Relaxed structures from a DFT study of these cases:
- bis(ethylcyclopentadienyl)ruthenium adsorbed on a full inhibitor layer of butyltrihydroxysilane (bound by Si(nBu)(OH)3 + NH2* → SiC4H11O3* + NH3; 3.4 per nm²) on amorphous Si3N4 with 4.3 NH2 and 4.3 NH per nm²
- the reaction [C4H10O3Si]H* + Ru(EtCp)2 → [C4H10O3Si]Ru(EtCp)* + EtCpH (Ru(EtCp)2 = bis(ethylcyclopentadienyl)ruthenium) at a full inhibitor layer of butyltrihydroxysilane (bound by Si(nBu)(OH)3 + NH2* → SiC4H11O3* + NH3; 3.4 per nm²) on amorphous Si3N4 with 4.3 NH2 and 4.3 NH per nm²
- the reaction N-H* + Ru(EtCp)2 → N-Ru(EtCp)* + EtCpH (Ru(EtCp)2 = bis(ethylcyclopentadienyl)ruthenium) at a full inhibitor layer of butyltrihydroxysilane (bound by Si(nBu)(OH)3 + NH2* → SiC4H11O3* + NH3; 3.4 per nm²) on amorphous Si3N4 with 4.3 NH2 and 4.3 NH per nm²
- bis(ethylcyclopentadienyl)ruthenium adsorbed on a full inhibitor layer of butyltrihydroxysilane (bound by Si(nBu)(OH)3 + NH2* → SiC4H11O3* + NH3; 3.4 per nm²), less one molecule per cell, on amorphous Si3N4 with 4.3 NH2 and 4.3 NH per nm²
- the reaction [C4H10O3Si]H* + Ru(EtCp)2 → [C4H10O3Si]Ru(EtCp)* + EtCpH (Ru(EtCp)2 = bis(ethylcyclopentadienyl)ruthenium) at a full inhibitor layer of butyltrihydroxysilane (bound by Si(nBu)(OH)3 + NH2* → SiC4H11O3* + NH3; 3.4 per nm²), less one molecule per cell, on amorphous Si3N4 with 4.3 NH2 and 4.3 NH per nm²
- the reaction N-H* + Ru(EtCp)2 → N-Ru(EtCp)* + EtCpH (Ru(EtCp)2 = bis(ethylcyclopentadienyl)ruthenium) at a full inhibitor layer of butyltrihydroxysilane (bound by Si(nBu)(OH)3 + NH2* → SiC4H11O3* + NH3; 3.4 per nm²), less one molecule per cell, on amorphous Si3N4 with 4.3 NH2 and 4.3 NH per nm²

They can include metastable forms and reference structures, such as a clean host or a free molecule. Learned potentials proposed many of the starting structures, and made any amorphous part.

A slab (C30H82N42O12RuSi35), relaxed in r2SCAN+rVV10 with the first 39 atoms held:
202
Lattice="10.7284 0 0 0.5929 10.8538 0 0 0 32.5" pbc="T T F"
H 2.188 4.547 6
H 5.754 2.33 6.18
H 10.494 4.261 6.169
H 3.997 7.335 6.398
H 6.981 8.052 6.418
H 3.483 2.948 6.589
H 6.258 10.457 6.727
H 5.228 4.859 6.786
Si 1.007 4.577 6.898
H 1.956 8.568 7.009
H 10.335 1.802 7.179
N 3.734 6.919 7.282
Si 5.192 1.868 7.478
N 3.711 2.662 7.536
N 8.811 6.255 7.483
H 2.967 10.382 7.474
N 5.474 0.144 7.553
H 8.732 0.884 7.606
H 11.187 8.916 7.608
N 0.959 6.191 7.706
Si 7.428 7.49 7.714
N 8.138 0.096 7.828
Si 4.791 5.75 7.882
Si 2.231 7.385 7.867
N 10.335 8.554 8.019
N 1.193 3.546 8.275
Si 10.277 6.88 8.401
N 3.258 10.443 8.433
Si 10.619 2.415 8.501
N 6.178 6.616 8.522
Si 6.697 0.455 8.707
N 6.376 2.136 8.839
Si 2.889 3.427 8.774
Si 9.291 9.658 8.783
Si 8.696 4.95 8.914
N 7.897 8.588 8.904
N 9.094 3.269 8.985
N 3.942 4.813 9.137
N 2.371 7.853 9.543
Si 2.261 0.795 9.613
N 0.545 1.142 9.553
Si 3.483 9.256 9.63
Si 7.489 3.033 9.836
N 9.786 5.981 9.785
N 7.275 4.749 9.895
N 3.084 2.262 9.996
N 4.98 8.633 9.993
Si 6.63 8.934 10.02
Si 6.415 6.203 10.222
N 7.107 10.537 10.337
N 9.654 10.527 10.297
Si 3.93 5.072 10.83
N 3.4 10.55 10.809
Si 10.524 0.281 10.888
Si 1.999 7.062 11.107
N 5.003 6.27 11.234
N 6.942 7.642 11.164
N 2.318 5.335 11.312
N 7.755 2.451 11.448
Si 10.038 5.753 11.443
Si 8.439 10.325 11.491
Si 3.646 2.443 11.628
N 4.653 3.776 11.635
Si 4.796 7.942 11.636
N 0.973 9.697 11.609
N 10.51 4.101 11.741
N 0.409 7.051 11.734
N 4.726 1.245 12.208
N 3.075 7.994 12.156
N 10.456 1.367 12.25
Si 9.404 2.79 12.264
Si 1.406 4.232 12.35
N 8.993 8.842 12.297
Si 4.346 10.703 12.259
Si 10.66 8.562 12.383
Si 6.441 1.733 12.511
H 5.014 4.06 12.54
N 8.735 6.039 12.509
N 2.203 2.697 12.564
Si 7.941 7.518 12.556
N 5.202 9.284 12.681
Si 2.158 9.374 12.824
N 7.313 0.314 12.867
H 6.119 9.448 13.069
Si 1.237 1.414 13.223
H 8.542 5.295 13.183
N 2.324 0.002 13.322
O 6.246 2.701 13.807
N 9.006 3.338 13.837
O 1.224 4.858 13.842
H 8.063 10.749 13.778
H 3.226 6.755 13.916
N 0.876 8.784 13.869
O 7.142 7.643 13.962
H 8.392 2.797 14.428
H 9.833 3.607 14.358
H 1.048 8.01 14.5
O 0.776 1.784 14.726
O 3.298 6.235 14.733
H 3.847 1.304 14.881
H 10.993 10.013 15.038
Si 2.016 5.32 15.194
O 4.194 2.017 15.432
Si 5.783 2.485 15.374
O 8.033 9.662 15.439
Si 7.291 8.183 15.509
H 4.909 8.708 15.484
H 10.832 6.796 15.612
H 8.967 9.867 15.665
O 10.568 10.641 15.683
H 6.846 0.452 15.826
H 3.08 3.372 15.756
H 5.222 4.793 15.922
Si 0.155 1.102 16.087
O 6.774 1.397 16.053
O 2.524 4.089 16.111
H 6.924 4.465 16.185
C 5.918 4.049 16.328
C 0.79 6.229 16.258
H 9.091 7.031 16.349
C 5.625 8.397 16.253
H 9.619 3.184 16.378
O 8.138 7.13 16.423
H 5.278 7.414 16.594
H 10.901 5.461 16.746
H 1.981 7.945 16.821
O 1.4 0.514 16.973
C 9.872 2.339 17.028
H 5.858 10.4 17.012
H 2.114 1.122 17.188
H 8.911 1.877 17.276
C 1.426 7.137 17.313
C 5.645 9.401 17.41
H 3.514 9.604 17.471
H 10.414 8.332 17.749
C 5.656 3.822 17.824
H 2.176 6.564 17.873
H 4.67 3.361 17.963
H 0.713 3.431 18.06
H 6.468 9.18 18.101
H 6.388 3.105 18.214
C 4.336 9.475 18.179
C 10.523 2.881 18.307
H 4.928 5.78 18.329
C 0.43 7.737 18.297
H 6.715 0.517 18.512
H 9.27 4.629 18.461
H 6.669 5.607 18.465
H 9.893 10.616 18.628
H 3.913 0.722 18.679
C 5.72 5.095 18.659
H 4.151 8.519 18.685
H 10.602 6.925 18.783
H 10.828 2.048 18.949
H 1.582 9.473 18.862
C 9.574 3.782 19.091
C 4.325 10.62 19.185
H 8.658 3.22 19.307
H 8.16 7.396 19.294
C 1.106 8.614 19.34
C 8.725 0.19 19.436
C 7.355 0.581 19.377
H 3.369 10.694 19.706
H 1.88 8.056 19.875
H 5.117 10.504 19.929
C 5.572 4.805 20.146
H 11.114 8.986 20.069
H 0.363 4.866 20.209
H 5.79 8.315 20.188
H 4.624 4.298 20.349
C 7.956 7.767 20.289
C 10.179 4.288 20.392
H 6.379 4.152 20.492
C 6.99 1.096 20.658
H 5.605 5.717 20.744
C 9.204 0.473 20.753
C 6.703 8.26 20.76
H 6.015 1.473 20.927
H 9.48 4.927 20.937
Ru 8.192 9.859 20.875
H 10.446 3.45 21.041
H 10.209 0.302 21.113
H 9.924 7.548 21.329
C 8.889 7.852 21.368
C 8.134 1.038 21.518
C 6.866 8.653 22.122
C 8.222 8.403 22.51
H 6.096 9.061 22.761
C 8.232 1.551 22.92
H 8.665 2.559 22.893
H 6.213 2.306 23.179
H 10.607 9.604 23.22
H 8.943 0.931 23.475
H 10.822 7.883 23.532
H 6.419 0.618 23.647
C 6.897 1.6 23.653
C 8.802 8.607 23.874
C 10.315 8.785 23.88
H 8.321 9.475 24.335
H 8.537 7.746 24.502
H 7.032 1.915 24.688
H 10.679 9.001 24.885

A slab (C30H82N42O12RuSi35), relaxed in r2SCAN+rVV10 with the first 39 atoms held:
202
Lattice="10.7284 0 0 0.5929 10.8538 0 0 0 32.5" pbc="T T F"
H 2.188 4.547 6
H 5.754 2.33 6.18
H 10.494 4.261 6.169
H 3.997 7.335 6.398
H 6.981 8.052 6.418
H 3.483 2.948 6.589
H 6.258 10.457 6.727
H 5.228 4.859 6.786
Si 1.007 4.577 6.898
H 1.956 8.568 7.009
H 10.335 1.802 7.179
N 3.734 6.919 7.282
Si 5.192 1.868 7.478
N 3.711 2.662 7.536
N 8.811 6.255 7.483
H 2.967 10.382 7.474
N 5.474 0.144 7.553
H 8.732 0.884 7.606
H 11.187 8.916 7.608
N 0.959 6.191 7.706
Si 7.428 7.49 7.714
N 8.138 0.096 7.828
Si 4.791 5.75 7.882
Si 2.231 7.385 7.867
N 10.335 8.554 8.019
N 1.193 3.546 8.275
Si 10.277 6.88 8.401
N 3.258 10.443 8.433
Si 10.619 2.415 8.501
N 6.178 6.616 8.522
Si 6.697 0.455 8.707
N 6.376 2.136 8.839
Si 2.889 3.427 8.774
Si 9.291 9.658 8.783
Si 8.696 4.95 8.914
N 7.897 8.588 8.904
N 9.094 3.269 8.985
N 3.942 4.813 9.137
N 2.371 7.853 9.543
Si 2.261 0.795 9.612
N 0.544 1.141 9.553
Si 3.483 9.257 9.629
Si 7.492 3.033 9.835
N 9.785 5.979 9.787
N 7.275 4.749 9.895
N 3.083 2.262 9.997
N 4.979 8.631 9.994
Si 6.63 8.934 10.02
Si 6.415 6.204 10.222
N 7.105 10.538 10.337
N 9.653 10.527 10.298
Si 3.928 5.074 10.829
N 3.403 10.551 10.806
Si 10.525 0.278 10.888
Si 1.995 7.062 11.106
N 5.004 6.27 11.236
N 6.945 7.641 11.163
N 2.316 5.335 11.307
N 7.761 2.454 11.447
Si 10.033 5.753 11.447
Si 8.438 10.327 11.492
Si 3.642 2.444 11.628
N 4.651 3.776 11.63
Si 4.79 7.942 11.636
N 0.97 9.693 11.609
N 0.404 7.05 11.732
N 10.508 4.106 11.762
N 4.721 1.248 12.22
N 10.459 1.366 12.249
N 3.071 7.994 12.156
Si 9.409 2.787 12.277
N 8.988 8.846 12.307
Si 4.341 10.703 12.26
Si 1.412 4.241 12.361
Si 10.655 8.559 12.383
Si 6.444 1.736 12.501
H 5.023 4.058 12.531
N 8.725 6.04 12.514
N 2.204 2.7 12.569
Si 7.935 7.523 12.561
N 5.199 9.284 12.679
Si 2.152 9.37 12.829
N 7.316 0.324 12.863
H 6.115 9.449 13.066
Si 1.239 1.412 13.222
H 8.547 5.303 13.197
N 2.32 -0.001 13.315
O 6.262 2.717 13.786
O 1.261 4.879 13.845
H 8.018 10.746 13.776
N 9.023 3.307 13.87
N 0.868 8.778 13.867
H 3.173 6.832 13.95
O 7.126 7.663 13.965
H 9.864 3.577 14.372
H 8.47 2.703 14.465
H 1.019 8.024 14.527
O 0.788 1.769 14.733
H 3.933 1.522 14.757
O 3.216 6.38 14.809
H 10.905 9.971 14.925
Si 1.977 5.384 15.227
Si 5.848 2.599 15.37
O 7.946 9.774 15.433
O 4.266 2.103 15.453
H 10.651 6.676 15.55
Si 7.285 8.268 15.489
H 4.849 8.551 15.53
H 8.912 9.957 15.549
O 10.469 10.64 15.531
H 6.932 4.693 15.617
H 3.11 3.456 15.769
H 6.866 0.61 15.941
H 5.211 4.9 15.87
Si 0.179 0.965 16.035
O 6.852 1.567 16.119
O 2.541 4.16 16.124
C 6.063 4.264 16.138
C 0.625 6.173 16.223
O 8.367 7.376 16.33
C 5.627 8.395 16.284
H 8.21 6.435 16.442
H 9.864 3.1 16.594
H 10.784 5.316 16.617
H 5.391 7.419 16.73
O 1.414 0.164 16.753
H 2.223 0.658 16.911
H 5.545 10.475 16.866
H 1.413 8.036 17.019
C 10.083 2.184 17.158
C 0.988 7.096 17.393
C 5.565 9.494 17.357
H 9.113 1.791 17.476
H 3.446 9.277 17.64
C 6.283 4.261 17.656
H 8.921 10.289 17.832
H 7.205 3.717 17.894
H 2.969 6.435 17.932
H 10.796 7.375 17.92
H 6.429 5.288 18.012
H 6.468 9.488 17.98
H 5.012 2.593 18.129
H 1.174 2.937 18.071
H 4.192 4.141 18.154
C 4.345 9.362 18.257
C 0.206 2.529 18.388
C 5.125 3.641 18.433
C 1.966 6.455 18.376
H 1.689 5.405 18.521
H 3.542 0.628 18.69
H 10.081 4.465 18.78
H 7.123 7.258 18.806
H 4.422 8.42 18.812
H 0.419 1.612 18.947
C 9.087 10.507 18.875
H 11.107 9.621 19.245
C 4.2 10.529 19.225
C 10.256 3.525 19.32
H 6.641 0.762 19.47
H 9.266 3.139 19.592
H 2.257 8.218 19.608
C 10.246 10.147 19.628
C 7.602 0.352 19.745
C 2.001 7.163 19.722
C 7.406 7.415 19.835
H 3.301 10.44 19.839
C 5.336 3.713 19.938
H 5.064 10.598 19.892
H 9.429 6.459 19.954
H 6.253 3.192 20.227
H 1.022 7.118 20.207
H 1.343 4.157 20.329
H 5.431 4.75 20.273
H 2.734 6.713 20.397
C 8.632 7.002 20.44
H 4.506 3.257 20.482
Ru 8.499 9.18 20.502
C 0.345 3.785 20.577
H 5.652 8.52 20.69
C 6.634 8.095 20.828
C 10.062 10.617 20.966
C 8.193 0.414 21.05
H 0.471 2.862 21.148
H 10.596 4.519 21.229
H 8.055 3.132 21.661
C 8.635 7.437 21.806
H 10.76 10.497 21.782
C 7.39 8.107 22.038
H 6.528 1.158 22.129
C 7.612 1.083 22.257
H 10.649 7.021 22.341
C 8.204 2.469 22.515
H 9.277 2.405 22.7
C 9.682 7.154 22.835
H 9.241 5.035 23.028
H 7.081 8.548 22.975
H 7.779 0.451 23.134
H 7.738 2.935 23.386
H 9.785 8.021 23.494
C 9.345 5.914 23.665
H 8.4 6.048 24.195
H 10.124 5.709 24.403

A slab (C30H82N42O12RuSi35), relaxed in r2SCAN+rVV10 with the first 39 atoms held:
202
Lattice="10.7284 0 0 0.5929 10.8538 0 0 0 32.5" pbc="T T F"
H 2.188 4.547 6
H 5.754 2.33 6.18
H 10.494 4.261 6.169
H 3.997 7.335 6.398
H 6.981 8.052 6.418
H 3.483 2.948 6.589
H 6.258 10.457 6.727
H 5.228 4.859 6.786
Si 1.007 4.577 6.898
H 1.956 8.568 7.009
H 10.335 1.802 7.179
N 3.734 6.919 7.282
Si 5.192 1.868 7.478
N 3.711 2.662 7.536
N 8.811 6.255 7.483
H 2.967 10.382 7.474
N 5.474 0.144 7.553
H 8.732 0.884 7.606
H 11.187 8.916 7.608
N 0.959 6.191 7.706
Si 7.428 7.49 7.714
N 8.138 0.096 7.828
Si 4.791 5.75 7.882
Si 2.231 7.385 7.867
N 10.335 8.554 8.019
N 1.193 3.546 8.275
Si 10.277 6.88 8.401
N 3.258 10.443 8.433
Si 10.619 2.415 8.501
N 6.178 6.616 8.522
Si 6.697 0.455 8.707
N 6.376 2.136 8.839
Si 2.889 3.427 8.774
Si 9.291 9.658 8.783
Si 8.696 4.95 8.914
N 7.897 8.588 8.904
N 9.094 3.269 8.985
N 3.942 4.813 9.137
N 2.371 7.853 9.543
Si 2.265 0.796 9.617
N 0.546 1.143 9.554
Si 3.48 9.26 9.634
Si 7.492 3.032 9.843
N 9.785 5.974 9.783
N 7.275 4.749 9.893
N 3.082 2.266 10.001
N 4.98 8.638 9.989
Si 6.629 8.937 10.016
Si 6.413 6.201 10.221
N 7.103 10.539 10.332
N 9.649 10.534 10.297
Si 3.931 5.068 10.829
N 3.402 10.554 10.817
Si 10.522 0.279 10.883
Si 1.998 7.053 11.096
N 5 6.272 11.228
N 6.933 7.646 11.165
N 2.312 5.328 11.293
Si 10.029 5.749 11.44
N 7.761 2.462 11.459
Si 8.429 10.343 11.49
Si 3.647 2.446 11.634
N 4.65 3.782 11.65
Si 4.799 7.945 11.625
N 0.965 9.69 11.601
N 0.402 7.045 11.711
N 10.503 4.108 11.774
N 3.078 7.982 12.145
N 4.724 1.249 12.209
N 10.458 1.36 12.252
Si 9.402 2.785 12.292
Si 1.407 4.247 12.348
N 8.984 8.851 12.293
Si 4.345 10.709 12.283
Si 10.647 8.552 12.355
Si 6.432 1.759 12.536
N 8.72 6.037 12.498
N 2.194 2.705 12.57
H 4.963 4.076 12.572
Si 7.938 7.522 12.551
N 5.194 9.278 12.691
Si 2.152 9.343 12.805
N 7.312 0.336 12.863
H 6.112 9.447 13.074
Si 1.239 1.401 13.198
H 8.542 5.321 13.203
N 2.89 10.829 13.323
O 6.255 2.742 13.817
O 1.279 4.936 13.843
N 0.87 8.718 13.844
H 8.005 10.743 13.769
N 9.043 3.284 13.891
H 3.728 6.422 13.887
O 7.16 7.643 13.972
H 9.86 3.65 14.365
O 3.792 5.622 14.429
H 1.006 7.894 14.42
H 8.56 2.647 14.516
O 0.82 1.767 14.741
H 10.998 9.848 14.88
Si 2.369 5.095 15.054
Si 6.064 2.512 15.443
H 1.986 2.951 15.36
O 8.03 9.763 15.386
Si 7.386 8.245 15.478
H 4.994 8.643 15.525
H 9.005 9.916 15.457
O 10.598 10.541 15.505
O 4.66 1.722 15.725
O 2.646 3.6 15.677
H 2.445 0.006 15.849
H 7.184 0.594 15.837
H 3.902 2.336 15.762
H 5.523 4.842 15.802
O 7.292 1.556 15.938
Si 0.367 0.797 16.02
H 1.969 7.248 16.203
O 8.48 7.281 16.219
C 6.159 4.127 16.334
H 7.181 4.522 16.26
C 5.732 8.373 16.292
C 1.739 6.194 16.413
O 1.741 0.052 16.509
H 0.644 6.122 16.472
H 5.447 7.362 16.618
H 10.345 2.899 16.971
H 8.734 7.548 17.118
H 5.647 10.387 17.065
C 10.424 1.875 17.363
C 5.664 9.365 17.462
H 9.399 1.573 17.594
H 8.697 10.149 17.627
H 3.457 5.89 17.701
H 3.545 9.148 17.729
C 5.737 4.021 17.81
C 2.365 5.811 17.766
H 4.736 3.576 17.88
H 2.157 4.756 17.974
H 11.101 8.994 18.021
H 6.562 9.291 18.087
H 5.645 5.026 18.238
H 6.735 2.182 18.333
H 9.096 5.734 18.329
H 1.575 2.194 18.395
H 6.71 6.982 18.449
C 4.446 9.149 18.35
H 7.719 3.612 18.528
C 0.555 1.871 18.633
C 9.183 10.001 18.577
C 6.706 3.221 18.676
H 2.129 7.705 18.749
H 4.513 8.154 18.81
C 10.457 9.394 18.789
C 1.868 6.658 18.928
H 3.61 0.35 18.969
H 0.65 0.846 19.005
H 0.774 6.623 18.962
C 8.655 6.179 19.209
C 7.386 6.832 19.275
H 10.701 3.793 19.397
C 4.314 10.217 19.426
C 10.72 2.751 19.739
C 8.68 10.428 19.839
H 9.675 2.473 19.927
Ru 8.938 8.251 19.885
H 7.146 0.077 20
H 3.441 10.048 20.062
H 5.2 10.239 20.069
C 6.349 3.275 20.154
C 10.736 9.447 20.189
H 5.365 2.836 20.34
C 2.443 6.208 20.263
H 3.536 6.272 20.266
H 6.328 4.309 20.513
H 2.178 5.168 20.473
C 9.209 6.171 20.522
C 7.162 7.225 20.628
H 0.901 9.077 20.671
H 7.079 2.731 20.759
H 10.161 5.747 20.801
C 9.639 10.095 20.848
H 1.846 2.894 20.857
C 0.797 2.635 21.025
H 6.283 7.73 21.002
H 2.07 6.819 21.089
H 0.776 1.607 21.398
C 8.29 6.813 21.411
H 0.412 3.286 21.813
H 7.163 0.82 22.29
C 9.547 10.444 22.3
H 9.598 0.458 22.492
H 7.444 9.954 22.506
C 8.13 10.764 22.763
C 8.437 6.936 22.895
H 10.549 7.424 22.869
H 9.963 9.626 22.895
H 10.217 5.726 23.201
H 8.056 7.908 23.218
H 7.791 6.188 23.371
C 9.868 6.744 23.385
H 7.505 0.061 23.842
H 9.941 6.93 24.457

A slab (C16H64N42O12Si35), relaxed in r2SCAN+rVV10 with the first 39 atoms held:
169
Lattice="10.7284 0 0 0.5929 10.8538 0 0 0 27.5" pbc="T T F"
H 2.188 4.547 6
H 5.754 2.33 6.18
H 10.494 4.261 6.169
H 3.997 7.335 6.398
H 6.981 8.052 6.417
H 3.483 2.948 6.589
H 6.258 10.457 6.727
H 5.228 4.859 6.786
Si 1.007 4.577 6.898
H 1.956 8.568 7.009
H 10.335 1.802 7.178
N 3.734 6.919 7.282
Si 5.192 1.868 7.478
N 3.711 2.662 7.536
N 8.811 6.255 7.483
H 2.967 10.382 7.474
N 5.474 0.144 7.553
H 8.732 0.884 7.605
H 11.187 8.916 7.608
N 0.959 6.191 7.706
Si 7.428 7.49 7.714
N 8.138 0.096 7.828
Si 4.791 5.75 7.882
Si 2.231 7.385 7.867
N 10.335 8.554 8.019
N 1.193 3.546 8.275
Si 10.277 6.88 8.401
N 3.258 10.443 8.433
Si 10.619 2.415 8.501
N 6.178 6.616 8.522
Si 6.697 0.455 8.707
N 6.376 2.136 8.839
Si 2.889 3.427 8.774
Si 9.291 9.658 8.783
Si 8.696 4.95 8.914
N 7.897 8.588 8.904
N 9.094 3.269 8.985
N 3.942 4.813 9.137
N 2.371 7.853 9.543
Si 2.266 0.797 9.616
N 0.547 1.144 9.555
Si 3.481 9.259 9.633
Si 7.493 3.03 9.843
N 9.783 5.976 9.783
N 7.276 4.748 9.895
N 3.08 2.267 10.004
N 4.98 8.637 9.989
Si 6.63 8.937 10.017
Si 6.414 6.2 10.221
N 7.104 10.539 10.334
N 9.65 10.539 10.296
Si 3.932 5.066 10.829
N 3.405 10.554 10.815
Si 10.526 0.279 10.882
Si 2 7.051 11.096
N 5.001 6.269 11.23
N 6.933 7.644 11.165
N 2.313 5.325 11.292
Si 10.029 5.748 11.44
N 7.765 2.453 11.457
Si 8.432 10.344 11.49
Si 3.648 2.444 11.636
N 4.651 3.779 11.647
Si 4.799 7.944 11.625
N 0.97 9.687 11.589
N 0.404 7.042 11.709
N 10.503 4.104 11.765
N 3.078 7.982 12.143
N 4.724 1.246 12.212
N 10.464 1.356 12.256
Si 9.407 2.78 12.287
Si 1.407 4.242 12.342
Si 10.65 8.553 12.345
N 8.989 8.851 12.283
Si 4.345 10.707 12.281
Si 6.434 1.752 12.536
N 8.722 6.04 12.503
Si 7.942 7.527 12.548
N 2.196 2.703 12.576
H 4.973 4.069 12.567
N 5.194 9.276 12.689
Si 2.152 9.345 12.801
N 7.309 0.327 12.87
H 6.112 9.444 13.072
Si 1.242 1.4 13.211
H 8.543 5.325 13.207
N 2.893 10.827 13.324
O 6.256 2.744 13.802
O 1.265 4.928 13.834
N 0.865 8.726 13.835
H 8.028 10.757 13.784
N 9.054 3.275 13.888
H 3.741 6.42 13.924
O 7.162 7.677 13.966
H 9.871 3.654 14.353
H 0.997 7.909 14.418
H 8.596 2.625 14.519
O 3.768 5.621 14.469
O 0.826 1.756 14.759
H 10.98 9.848 14.884
Si 2.314 5.149 15.068
Si 6.138 2.662 15.448
H 1.956 3.005 15.446
H 5.877 5.05 15.449
Si 7.4 8.244 15.484
O 8.02 9.77 15.481
H 8.99 9.949 15.547
O 10.593 10.53 15.526
H 5.044 8.735 15.563
O 2.557 3.695 15.791
H 2.459 0.025 15.892
H 7.16 0.7 15.936
O 4.713 2.001 15.882
H 3.955 2.614 15.902
H 7.493 4.604 15.943
Si 0.368 0.783 16.035
O 7.323 1.657 15.963
C 6.434 4.365 16.097
H 0.51 6.392 16.118
H 1.972 7.371 16.056
O 8.508 7.232 16.153
C 1.597 6.362 16.277
C 5.745 8.306 16.293
H 5.407 7.274 16.448
O 1.738 0.037 16.532
H 10.148 2.819 16.954
H 8.947 7.529 16.954
C 10.394 1.838 17.381
H 5.811 10.166 17.384
C 6.054 4.601 17.564
H 3.534 9.012 17.621
C 5.677 9.1 17.602
H 9.432 1.422 17.697
H 4.983 4.407 17.709
H 6.211 5.658 17.817
C 1.891 6.069 17.753
H 2.973 6.108 17.929
H 1.582 5.047 18.001
H 1.557 2.436 18.26
H 6.675 2.69 18.345
H 6.503 8.821 18.27
C 4.355 8.896 18.335
H 7.921 3.915 18.377
H 1.459 8.077 18.388
C 6.85 3.751 18.55
H 10.838 6.962 18.542
C 0.6 2.01 18.585
C 1.195 7.055 18.684
H 4.311 7.863 18.7
H 0.846 1.028 19.001
H 3.546 0.046 19.116
H 10.531 3.885 19.28
C 4.153 9.871 19.486
C 10.733 2.884 19.682
H 9.758 2.477 19.977
C 6.503 4.062 19.998
H 3.206 9.689 20.001
C 1.539 6.831 20.15
H 5.447 3.862 20.198
H 6.686 5.115 20.229
H 4.955 9.789 20.224
H 2.613 6.946 20.316
H 1.261 5.824 20.468
H 1.886 3.409 20.623
H 7.091 3.462 20.694
H 1.024 7.542 20.799
C 0.917 2.983 20.896
H 1.105 1.994 21.321
H 0.485 3.607 21.68
